Relaxed structures: Ba4CoTaO8

In Ba4CoTaO8, one Ba atom in 12 (site 2 of 2) was replaced by K, Sr or Cs. All runs used one cell of 42 atoms, in which the atoms and the lattice relaxed.

Ba4CoTaO8 (Cmmm), spin-polarized, relaxed in r2SCAN (VASP):
{"group": "Cmmm", "cell": {"a": 5.826, "b": 13.114, "c": 5.812}, "sites": [["Ba", "4i", 0, 0.3563, 0], ["Ba", "4j", 0, 0.1419, 0.5], ["Co", "2a", 0, 0, 0], ["O", "4i", 0, 0.1457, 0], ["O", "4j", 0, 0.3456, 0.5], ["O", "8o", 0.2405, 0.5, 0.258], ["Ta", "2c", 0, 0.5, 0.5]]}

Ba4CoTaO8 (started in Cmmm), spin-polarized, relaxed in PBEsol (VASP) (doubtful):
{"group": "C2/m", "cell": {"a": 5.576, "b": 13.304, "c": 5.557, "beta": 90.09}, "sites": [["Ba", "4g", 0, 0.3518, 0], ["Ba", "4h", 0, 0.1442, 0.5], ["Co", "2a", 0, 0, 0], ["O", "4g", 0, 0.1505, 0], ["O", "4h", 0, 0.3484, 0.5], ["O", "4i", 0.2473, 0, 0.2468], ["O", "4i", 0.2477, 0, 0.7527], ["Ta", "2d", 0, 0.5, 0.5]]}

K substituting for Ba (site 2 of 2) in Ba4CoTaO8 (Cmmm), 1 in 12, spin-polarized, relaxed in r2SCAN (VASP):
42
Lattice="-5.805 0 5.7859 2.9126 -6.5398 5.796 2.9126 6.5398 5.796" pbc="T T T"
Ba 0.008 -1.869 2.91
Ba 0.005 1.859 2.921
O -4.282 -0.003 4.329
O -1.5 -0.019 4.31
O 1.514 0.011 4.314
Co 2.91 -6.526 5.796
Ba -2.879 -1.892 5.805
O 0.007 -1.92 5.793
Ba 2.893 -1.892 5.78
Co 0.007 -0.001 5.793
Ba -2.899 1.878 5.785
O 0.007 1.909 5.793
Ba 2.913 1.878 5.8
O 2.908 -4.707 5.852
O -4.295 0.005 7.273
O -1.5 0.011 7.271
O 1.513 -0.019 7.275
O 1.42 6.512 7.284
Ta -0.012 -6.519 8.696
O 0.1 -4.526 8.695
O -2.896 -1.984 8.686
O 2.918 -2.019 8.68
Ba 0.005 -1.869 8.675
Ta -2.896 -0.004 8.686
Ta 2.938 0.02 8.685
Ba 0.008 1.859 8.664
O -2.896 2.04 8.686
O 2.826 2.014 8.686
O 0.008 4.52 8.702
O -1.496 0.005 10.098
O 1.506 -0.028 10.097
O 4.297 -0.008 10.116
O 0.018 1.833 11.529
Ba 2.919 -1.872 11.589
O 0.001 -1.846 11.593
Co 0.016 0.014 11.585
Ba 2.919 1.868 11.589
O -2.88 4.694 11.574
O -1.509 -0.003 13.042
O 1.542 -0.008 13.061
Ba 0.017 -1.81 14.482
K 0.017 1.873 14.482

K substituting for Ba (site 2 of 2) in Ba4CoTaO8 (Cmmm), 1 in 12, spin-polarized, relaxed in PBEsol (VASP) (doubtful):
42
Lattice="-5.5602 0 5.5616 2.7796 -6.6314 5.5611 2.7796 6.6314 5.5611" pbc="T T T"
Ba -0.001 -1.923 2.784
Ba -0.004 1.915 2.797
O -4.178 -0.006 4.21
O -1.378 -0.009 4.196
O 1.377 0.008 4.198
Ba 2.774 -1.983 5.548
Ba -2.815 1.962 5.548
Co 2.774 -6.625 5.569
O 2.772 -4.688 5.623
Ba -2.774 -1.983 5.575
O 0 -1.963 5.561
Co 0 0.001 5.561
O 0 1.957 5.561
O -4.19 0.001 6.936
O -1.378 0.008 6.924
O 1.378 -0.009 6.927
O 1.403 6.614 6.938
O 0.058 -4.622 8.345
O -2.78 -1.975 8.342
O 2.781 -2.009 8.336
Ba 0 -1.923 8.339
Ta -2.78 0.001 8.342
Ta 2.817 0.024 8.336
Ba 0.004 1.915 8.326
O -2.78 2.024 8.342
O 2.721 2.01 8.339
O -0.002 4.623 8.348
O -1.371 0.001 9.748
O 1.376 -0.018 9.746
O 4.174 -0.006 9.768
O -0.004 -1.964 11.124
Ba 2.779 -1.955 11.122
Co 0.005 0.006 11.115
O 0.007 1.943 11.061
Ba -2.746 1.962 11.136
Ba 2.779 1.954 11.122
O -2.777 4.667 11.121
O -1.382 -0.006 12.474
O 1.385 -0.006 12.477
Ba -0.001 -1.891 13.903
Ta 2.741 0.024 13.908
K -0.001 1.943 13.903

Cs substituting for Ba (site 2 of 2) in Ba4CoTaO8 (Cmmm), 1 in 12, spin-polarized, relaxed in r2SCAN (VASP):
42
Lattice="-5.8256 0 5.7872 2.9349 -6.6035 5.8096 2.9349 6.6035 5.8096" pbc="T T T"
Co 0.016 -0.009 0.043
Ba 0.031 -1.879 2.939
Ta -2.895 -0.011 2.903
Ba 0.003 1.888 2.926
O -4.248 -0.027 4.35
O -1.472 -0.033 4.319
O 1.532 0.055 4.332
Ba -2.868 -1.88 5.814
O 0.015 -1.934 5.802
Ba 2.898 -1.88 5.79
Co 0.015 0.013 5.802
Ba -2.892 1.896 5.778
O 0.015 1.931 5.802
Ba 2.921 1.896 5.826
O 2.909 -4.801 5.914
O -4.301 0.038 7.285
O 1.502 -0.033 7.285
O -1.502 0.055 7.273
O 1.471 6.523 7.308
O 0.181 -4.614 8.696
O 2.906 -2.045 8.672
O -2.898 -1.884 8.696
Ba -0.001 -1.879 8.665
Ta 2.924 -0.011 8.701
Ta -2.898 0.066 8.696
Ba 0.026 1.888 8.679
O 2.784 1.989 8.718
O -2.898 2.109 8.696
O 0.058 4.558 8.742
O 1.494 -0.08 10.106
O 4.277 -0.058 10.145
O -1.495 0.038 10.106
O 0.055 1.802 11.5
O -0.013 -1.865 11.598
Ba 2.95 -1.902 11.612
Co 0.014 -0.009 11.561
Ba 2.95 1.845 11.612
O -2.848 4.738 11.603
O -1.548 -0.027 13.042
O 1.623 -0.058 13.079
Ba 0.037 -1.8 14.505
Cs 0.037 1.995 14.505

Cs substituting for Ba (site 2 of 2) in Ba4CoTaO8 (Cmmm), 1 in 12, spin-polarized, relaxed in PBEsol (VASP) (doubtful):
42
Lattice="-5.6258 0 5.581 2.9574 -6.575 5.7265 2.9574 6.575 5.7265" pbc="T T T"
O -1.338 -0.074 1.437
Ta -2.755 -0.009 2.837
Ba 0.086 -1.896 2.899
Ba 0.063 1.901 2.882
O -4.115 -0.02 4.267
O -1.295 -0.017 4.297
O 1.494 0.043 4.317
Ba -2.721 1.928 5.626
O 0.096 -2.004 5.678
Ba -2.697 -1.909 5.663
Ba 2.89 -1.909 5.693
Co -5.569 -0.015 5.652
Co 0.096 0.014 5.678
Ba 2.914 1.928 5.73
O 0.096 1.995 5.678
O 2.943 -4.784 5.829
O -1.301 0.043 7.039
O -4.096 0.031 7.072
O 1.488 -0.017 7.059
O 2.922 -2.031 8.475
O -2.717 -1.891 8.468
Ba 0.107 -1.896 8.457
Ta 2.948 -0.009 8.519
Ta -2.717 0.062 8.468
Ba 0.129 1.901 8.474
O 2.821 1.984 8.527
O -2.717 2.101 8.468
O 0.329 -4.591 8.556
O 0.229 4.544 8.607
O 1.53 -0.074 9.919
O 4.278 -0.059 9.936
O -1.337 0.031 9.865
Co 0.136 -0.015 11.285
O 0.207 1.791 11.253
O -2.634 4.718 11.3
O 0.158 -1.857 11.364
Ba 3.054 -1.901 11.404
Ba 3.054 1.846 11.404
O -1.318 -0.02 12.67
O 1.829 -0.059 12.873
Ba 0.241 -1.77 14.195
Cs 0.241 1.967 14.195
